Relaxed structures from a DFT study of an adatom of C on free-standing monolayer 1T-HfS2

They can include metastable forms and reference structures, such as a clean host or a free molecule. Learned potentials proposed many of the starting structures, and made any amorphous part.

A slab (CHf36S72), relaxed in r2SCAN+rVV10:
109
Lattice="21.7999 0 0 -10.8999 18.8793 0 0 0 19" pbc="T T F"
S 19.89 1.103 7.818
S 12.702 1.048 7.913
S 1.884 1.143 7.876
S 5.471 1.072 7.918
S 9.086 1.059 7.916
S 16.297 1.065 7.893
S 10.872 4.226 7.926
S 14.473 4.245 7.896
S 12.7 7.372 7.948
S -5.429 13.618 7.936
S 9.075 13.571 7.913
S 12.709 13.615 7.94
S -7.249 16.792 7.891
S -3.617 16.775 7.921
S 0.008 16.769 7.941
S 10.861 16.801 7.911
S 3.645 4.229 8
S 7.265 4.23 7.956
S 18.218 4.183 8.023
S 16.386 7.334 7.989
S 5.438 7.361 8.019
S 9.066 7.376 7.984
S -3.604 10.461 8.001
S 0.002 10.459 8.034
S 3.626 10.478 8.034
S 7.26 10.512 8.025
S 10.885 10.504 7.986
S 14.544 10.478 7.966
S -1.801 13.609 7.972
S 1.82 13.616 7.989
S 5.46 13.627 8.013
S 3.639 16.774 7.957
S 7.292 16.826 7.993
S -0.026 4.136 8.122
S -1.787 7.306 8.066
S 1.794 7.316 8.07
Hf 0.033 0.12 9.203
Hf 9.107 15.582 9.205
Hf 7.276 0.003 9.349
Hf 18.105 0.09 9.327
Hf 12.712 3.16 9.348
Hf 16.341 3.189 9.292
Hf -5.441 15.731 9.348
Hf -9.077 15.779 9.317
Hf 3.659 0.005 9.35
Hf 10.891 0.008 9.36
Hf 14.499 0.03 9.384
Hf 5.474 3.148 9.395
Hf 1.861 3.154 9.418
Hf 9.09 3.154 9.366
Hf 7.271 6.296 9.43
Hf 10.895 6.299 9.388
Hf 14.532 6.298 9.374
Hf -5.437 9.426 9.417
Hf 9.087 9.444 9.449
Hf 12.733 9.43 9.399
Hf -7.249 12.6 9.367
Hf -3.625 12.572 9.411
Hf -0.003 12.575 9.442
Hf 3.619 12.595 9.437
Hf 10.953 12.561 9.432
Hf -1.812 15.728 9.377
Hf 1.816 15.74 9.394
Hf 5.447 15.762 9.411
Hf -0.016 6.232 9.54
Hf 18.179 6.24 9.471
Hf 3.632 6.297 9.48
Hf -1.816 9.405 9.485
Hf 1.803 9.423 9.48
Hf 5.441 9.43 9.461
Hf 7.23 12.564 9.486
Hf 19.989 2.968 9.609
C 20.627 1.226 10.662
S -9.091 17.845 10.724
S 3.699 2.067 10.83
S 7.289 2.084 10.808
S 10.89 2.1 10.793
S 14.477 2.115 10.782
S 17.908 2.107 10.842
S 9.096 5.238 10.835
S 12.706 5.245 10.807
S 16.294 5.232 10.83
S 10.914 8.392 10.849
S 14.522 8.392 10.839
S -5.459 11.549 10.834
S 12.737 11.557 10.845
S -7.276 14.709 10.777
S -3.641 14.698 10.812
S -0.002 14.701 10.838
S 7.344 14.758 10.814
S 10.87 14.753 10.771
S -5.443 17.828 10.782
S -1.819 17.836 10.799
S 1.802 17.843 10.815
S 5.448 17.861 10.806
S 1.859 5.217 10.928
S 5.478 5.228 10.869
S -3.655 8.381 10.891
S 0.001 8.384 10.935
S 3.647 8.398 10.916
S 7.276 8.393 10.883
S -1.824 11.548 10.879
S 1.818 11.551 10.89
S 5.446 11.557 10.905
S 9.104 11.561 10.872
S 3.64 14.711 10.852
S -1.836 5.189 10.954
S 9.152 18.487 11.087
S 0.369 1.969 11.182

A slab (CHf36S72), relaxed in rev-vdW-DF2:
109
Lattice="21.7761 0 0 -10.888 18.8586 0 0 0 19" pbc="T T F"
S 19.87 1.103 7.811
S 12.689 1.043 7.907
S 1.88 1.136 7.86
S 5.46 1.067 7.913
S 9.074 1.055 7.91
S 16.278 1.058 7.882
S 7.255 4.222 7.949
S 10.859 4.218 7.919
S 14.455 4.237 7.887
S 12.685 7.361 7.939
S 9.062 13.549 7.905
S -5.425 13.602 7.927
S 12.692 13.595 7.932
S -7.243 16.776 7.885
S -3.615 16.755 7.915
S 0.006 16.751 7.934
S 3.632 16.756 7.947
S 10.849 16.779 7.897
S 3.643 4.224 7.987
S 18.204 4.175 8.009
S 16.369 7.322 7.98
S 5.43 7.35 8.01
S 9.054 7.364 7.977
S -3.6 10.449 7.991
S -0.001 10.446 8.024
S 3.62 10.463 8.024
S 7.252 10.499 8.019
S 10.869 10.491 7.98
S 14.527 10.463 7.956
S -1.801 13.592 7.964
S 1.814 13.599 7.979
S 5.453 13.606 8.003
S 7.278 16.805 7.975
S -0.032 4.136 8.105
S -1.787 7.297 8.056
S 1.789 7.306 8.059
Hf 0.033 0.117 9.198
Hf 9.092 15.559 9.204
Hf 18.088 0.082 9.328
Hf 16.332 3.179 9.287
Hf -9.071 15.762 9.316
Hf 3.655 0.003 9.364
Hf 7.267 0.003 9.356
Hf 10.878 0.007 9.368
Hf 14.483 0.03 9.395
Hf 1.854 3.148 9.403
Hf 5.466 3.142 9.4
Hf 9.081 3.149 9.373
Hf 12.701 3.153 9.355
Hf 7.262 6.285 9.435
Hf 10.882 6.287 9.393
Hf 14.518 6.284 9.377
Hf -5.434 9.414 9.417
Hf 12.719 9.412 9.401
Hf 10.942 12.541 9.442
Hf -7.244 12.586 9.369
Hf -3.622 12.555 9.416
Hf -0.006 12.56 9.446
Hf 3.612 12.58 9.437
Hf -5.437 15.71 9.353
Hf -1.813 15.709 9.382
Hf 1.813 15.721 9.396
Hf 5.438 15.742 9.407
Hf -0.016 6.224 9.544
Hf 18.157 6.232 9.475
Hf 3.623 6.287 9.484
Hf -1.816 9.392 9.489
Hf 1.799 9.411 9.48
Hf 5.433 9.414 9.463
Hf 9.076 9.43 9.457
Hf 7.218 12.544 9.499
Hf 19.969 2.966 9.611
C 20.594 1.222 10.685
S -9.091 17.823 10.74
S 3.687 2.066 10.845
S 7.278 2.079 10.827
S 10.877 2.095 10.813
S 14.463 2.111 10.801
S 12.694 5.236 10.824
S 16.277 5.219 10.845
S -5.455 11.533 10.848
S -7.272 14.691 10.792
S -3.64 14.68 10.829
S 7.335 14.743 10.827
S 10.854 14.738 10.784
S -5.44 17.806 10.803
S -1.819 17.813 10.818
S 1.799 17.82 10.834
S 5.446 17.836 10.82
S 17.886 2.098 10.858
S 1.854 5.204 10.941
S 5.468 5.219 10.886
S 9.085 5.23 10.853
S -3.654 8.368 10.906
S 3.64 8.386 10.931
S 7.265 8.38 10.901
S 10.903 8.379 10.866
S 14.505 8.38 10.854
S -1.825 11.533 10.895
S 1.814 11.536 10.905
S 5.435 11.542 10.923
S 9.093 11.544 10.892
S 12.725 11.542 10.863
S -0.003 14.683 10.854
S 3.635 14.693 10.865
S -1.834 5.179 10.969
S -0.001 8.374 10.95
S 9.142 18.451 11.102
S 0.384 1.947 11.189

A slab (CHf36S72, charge -1, net moment 1 μB), relaxed in rev-vdW-DF2:
109
Lattice="21.7761 0 0 -10.888 18.8586 0 0 0 19" pbc="T T F"
S 9.069 1.043 7.547
S 7.247 4.185 7.55
S 10.892 4.19 7.543
S 5.438 7.333 7.549
S 9.074 7.338 7.545
S 12.705 7.336 7.548
S -3.628 10.478 7.547
S 0.001 10.474 7.546
S 3.627 10.48 7.546
S -1.817 13.622 7.546
S 1.819 13.622 7.548
S 0.001 16.76 7.544
S 5.426 1.038 7.588
S 12.714 1.045 7.555
S 16.347 1.051 7.585
S -0.005 4.179 7.606
S 3.612 4.181 7.588
S 14.539 4.178 7.57
S 18.159 4.172 7.61
S -1.807 7.325 7.566
S 1.806 7.326 7.563
S 16.336 7.33 7.556
S 7.261 10.487 7.558
S 10.887 10.501 7.572
S 14.516 10.483 7.558
S -5.448 13.631 7.567
S 5.45 13.628 7.569
S 9.082 13.628 7.587
S 12.692 13.641 7.614
S -7.273 16.764 7.609
S -3.642 16.76 7.562
S 3.64 16.764 7.567
S 7.269 16.768 7.645
S 1.75 1.011 7.73
S 20.023 1.013 7.754
S 10.89 16.835 7.754
Hf 10.882 -0.002 8.989
Hf 5.432 3.136 9.019
Hf 9.067 3.135 8.986
Hf 12.701 3.135 8.997
Hf -3.617 6.282 9.014
Hf 0.011 6.278 9.043
Hf 3.617 6.269 9.015
Hf 7.248 6.284 8.988
Hf 10.882 6.282 8.995
Hf 14.518 6.286 8.999
Hf -5.441 9.431 8.997
Hf -1.811 9.427 9
Hf 1.82 9.426 9.004
Hf 5.44 9.426 8.993
Hf 9.065 9.431 9
Hf 12.704 9.429 9.001
Hf -7.255 12.585 9.016
Hf -3.63 12.577 9
Hf 0.001 12.574 8.991
Hf 3.633 12.575 9.005
Hf 7.251 12.58 9.032
Hf -5.446 15.73 9.044
Hf -1.815 15.722 9.002
Hf 1.819 15.718 9.003
Hf 5.451 15.719 9.048
Hf 3.631 18.849 9.03
Hf -3.651 18.856 9.014
Hf 3.588 0.005 9.074
Hf 18.124 0.039 9.053
Hf -1.796 3.141 9.095
Hf 1.798 3.107 9.073
Hf 16.333 3.148 9.065
Hf 10.894 12.568 9.068
Hf -9.066 15.733 9.1
Hf 9.098 15.674 9.051
Hf 10.849 18.836 9.427
S 10.884 2.095 10.443
S 9.073 5.237 10.438
S 12.699 5.239 10.444
S 7.256 8.378 10.446
S 10.888 8.376 10.445
S 14.519 8.381 10.45
S -1.811 11.527 10.445
S 1.809 11.526 10.447
S -0.001 14.664 10.446
S -1.802 17.808 10.45
S 3.659 2.113 10.517
S 7.272 2.1 10.457
S 14.496 2.096 10.476
S 18.121 2.098 10.538
S 5.455 5.248 10.458
S -1.827 5.288 10.502
S 1.828 5.282 10.495
S 16.324 5.258 10.475
S -3.63 8.395 10.453
S 0 8.403 10.461
S 3.632 8.394 10.452
S -5.432 11.517 10.453
S 5.429 11.513 10.459
S 9.063 11.505 10.478
S 12.716 11.507 10.477
S -7.222 14.632 10.505
S 7.226 14.63 10.505
S 10.876 14.643 10.539
S -3.611 14.658 10.461
S 3.608 14.656 10.466
S -5.399 17.801 10.496
S 1.798 17.805 10.456
S 5.393 17.802 10.505
S 0.005 2.285 10.622
S -8.906 17.722 10.623
S 8.823 17.666 10.718
C 10.174 18.444 11.457
